Relaxed surfaces of Rh2ZrSb2Sn (P-4m2)

Miller indices refer to the conventional cell with roughly a = 4.5 Å, c = 25.6 Å. A slab's termination, or an adsorbate's site, needn't be the most stable one. Unless it was free, the lattice is the bulk crystal's, which may come from another functional.

A (001) slab (16 Rh, 16 Sb, 8 Sn and 8 Zr atoms), relaxed in RPBE:
48
Lattice="6.4087 0 0 0 6.4087 0 0 0 40.8866" pbc="T T F"
Rh 0 0 7.986
Sb 4.762 1.646 9.141
Sb 1.646 4.762 9.141
Sn 1.632 1.632 9.236
Sn 4.777 4.777 9.236
Rh 3.204 0 10.867
Rh 0 3.204 10.867
Sn 4.815 1.594 12.423
Sn 1.594 4.815 12.423
Sb 1.596 1.596 12.507
Sb 4.813 4.813 12.507
Rh 0 0 14.134
Rh 3.204 3.204 14.101
Zr 1.601 1.601 15.684
Sb 4.803 1.606 15.699
Sb 1.606 4.803 15.699
Zr 4.808 4.808 15.684
Rh 3.204 0 17.276
Rh 0 3.204 17.276
Sb 1.602 1.602 18.856
Zr 4.806 1.603 18.867
Zr 1.603 4.806 18.867
Sb 4.807 4.807 18.856
Rh 0 0 20.443
Rh 3.204 3.204 20.443
Zr 1.601 1.601 22.019
Sb 4.806 1.602 22.03
Sb 1.602 4.806 22.03
Zr 4.807 4.807 22.019
Rh 3.204 0 23.611
Rh 0 3.204 23.611
Sb 1.599 1.599 25.188
Zr 4.805 1.603 25.203
Zr 1.603 4.805 25.203
Sb 4.81 4.81 25.188
Rh 0 0 26.786
Rh 3.204 3.204 26.753
Sb 4.8 1.608 28.38
Sb 1.608 4.8 28.38
Sn 1.61 1.61 28.464
Sn 4.798 4.798 28.464
Rh 3.204 0 30.02
Rh 0 3.204 30.02
Sb 1.558 1.558 31.745
Sn 4.836 1.573 31.651
Sn 1.573 4.836 31.651
Sb 4.851 4.851 31.745
Rh 3.204 3.204 32.901

A (001) slab with H added as an adsorbate (1 H, 16 Rh, 16 Sb, 8 Sn and 8 Zr atoms), relaxed in RPBE with the first 41 atoms held:
49
Lattice="6.4087 0 0 0 6.4087 0 0 0 40.8866" pbc="T T F"
Rh 0 0 6.736
Sb 4.762 1.646 7.891
Sb 1.646 4.762 7.891
Sn 1.632 1.632 7.986
Sn 4.777 4.777 7.986
Rh 3.204 0 9.617
Rh 0 3.204 9.617
Sn 4.815 1.594 11.173
Sn 1.594 4.815 11.173
Sb 1.596 1.596 11.257
Sb 4.813 4.813 11.257
Rh 0 0 12.884
Rh 3.204 3.204 12.851
Zr 1.601 1.601 14.434
Sb 4.803 1.606 14.449
Sb 1.606 4.803 14.449
Zr 4.808 4.808 14.434
Rh 3.204 0 16.026
Rh 0 3.204 16.026
Sb 1.602 1.602 17.606
Zr 4.806 1.603 17.617
Zr 1.603 4.806 17.617
Sb 4.807 4.807 17.606
Rh 0 0 19.193
Rh 3.204 3.204 19.193
Zr 1.601 1.601 20.769
Sb 4.806 1.602 20.78
Sb 1.602 4.806 20.78
Zr 4.807 4.807 20.769
Rh 3.204 0 22.361
Rh 0 3.204 22.361
Sb 1.599 1.599 23.938
Sb 4.81 4.81 23.938
Zr 4.805 1.603 23.953
Zr 1.603 4.805 23.953
Rh 0 0 25.536
Rh 3.204 3.204 25.503
Sb 4.8 1.608 27.13
Sb 1.608 4.8 27.13
Sn 1.61 1.61 27.214
Sn 4.798 4.798 27.214
Rh 3.215 0.058 28.777
Rh 0.058 3.215 28.777
Sn 5.033 1.548 30.293
Sn 1.548 5.033 30.293
Sb 1.934 1.934 30.439
Rh 3.946 3.946 30.399
Sb 5.513 5.513 31.74
H 3.607 3.607 31.883

A (001) slab with H added as an adsorbate (1 H, 16 Rh, 16 Sb, 8 Sn and 8 Zr atoms), relaxed in RPBE with the first 41 atoms held:
49
Lattice="6.4087 0 0 0 6.4087 0 0 0 40.8866" pbc="T T F"
Rh 0 0 6.736
Sb 4.762 1.646 7.891
Sb 1.646 4.762 7.891
Sn 1.632 1.632 7.986
Sn 4.777 4.777 7.986
Rh 3.204 0 9.617
Rh 0 3.204 9.617
Sn 4.815 1.594 11.173
Sn 1.594 4.815 11.173
Sb 1.596 1.596 11.257
Sb 4.813 4.813 11.257
Rh 0 0 12.884
Rh 3.204 3.204 12.851
Zr 1.601 1.601 14.434
Sb 4.803 1.606 14.449
Sb 1.606 4.803 14.449
Zr 4.808 4.808 14.434
Rh 3.204 0 16.026
Rh 0 3.204 16.026
Sb 1.602 1.602 17.606
Zr 4.806 1.603 17.617
Zr 1.603 4.806 17.617
Sb 4.807 4.807 17.606
Rh 0 0 19.193
Rh 3.204 3.204 19.193
Zr 1.601 1.601 20.769
Sb 4.806 1.602 20.78
Sb 1.602 4.806 20.78
Zr 4.807 4.807 20.769
Rh 3.204 0 22.361
Rh 0 3.204 22.361
Sb 1.599 1.599 23.938
Sb 4.81 4.81 23.938
Zr 4.805 1.603 23.953
Zr 1.603 4.805 23.953
Rh 0 0 25.536
Rh 3.204 3.204 25.503
Sb 4.8 1.608 27.13
Sb 1.608 4.8 27.13
Sn 1.61 1.61 27.214
Sn 4.798 4.798 27.214
Rh 3.207 0.001 28.798
Rh 6.406 3.202 28.798
Sn 4.868 1.538 30.365
Sb 1.55 1.516 30.52
Sn 1.557 4.853 30.47
Sb 4.893 4.857 30.521
Rh 3.277 3.129 31.641
H 4.279 2.112 32.469

A (001) slab (16 Rh, 16 Sb, 8 Sn and 8 Zr atoms), relaxed in RPBE with the first 41 atoms held:
48
Lattice="6.4087 0 0 0 6.4087 0 0 0 40.8866" pbc="T T F"
Rh 0 0 6.736
Sb 4.762 1.646 7.891
Sb 1.646 4.762 7.891
Sn 1.632 1.632 7.986
Sn 4.777 4.777 7.986
Rh 3.204 0 9.617
Rh 0 3.204 9.617
Sn 4.815 1.594 11.173
Sn 1.594 4.815 11.173
Sb 1.596 1.596 11.257
Sb 4.813 4.813 11.257
Rh 0 0 12.884
Rh 3.204 3.204 12.851
Zr 1.601 1.601 14.434
Sb 4.803 1.606 14.449
Sb 1.606 4.803 14.449
Zr 4.808 4.808 14.434
Rh 3.204 0 16.026
Rh 0 3.204 16.026
Sb 1.602 1.602 17.606
Zr 4.806 1.603 17.617
Zr 1.603 4.806 17.617
Sb 4.807 4.807 17.606
Rh 0 0 19.193
Rh 3.204 3.204 19.193
Zr 1.601 1.601 20.769
Sb 4.806 1.602 20.78
Sb 1.602 4.806 20.78
Zr 4.807 4.807 20.769
Rh 3.204 0 22.361
Rh 0 3.204 22.361
Sb 1.599 1.599 23.938
Sb 4.81 4.81 23.938
Zr 4.805 1.603 23.953
Zr 1.603 4.805 23.953
Rh 0 0 25.536
Rh 3.204 3.204 25.503
Sb 4.8 1.608 27.13
Sb 1.608 4.8 27.13
Sn 1.61 1.61 27.214
Sn 4.798 4.798 27.214
Rh 3.191 0.082 28.754
Rh 0.082 3.191 28.754
Rh 3.973 3.973 30.062
Sn 5.044 1.557 30.308
Sn 1.557 5.044 30.308
Sb 1.993 1.993 30.487
Sb 5.375 5.375 31.628
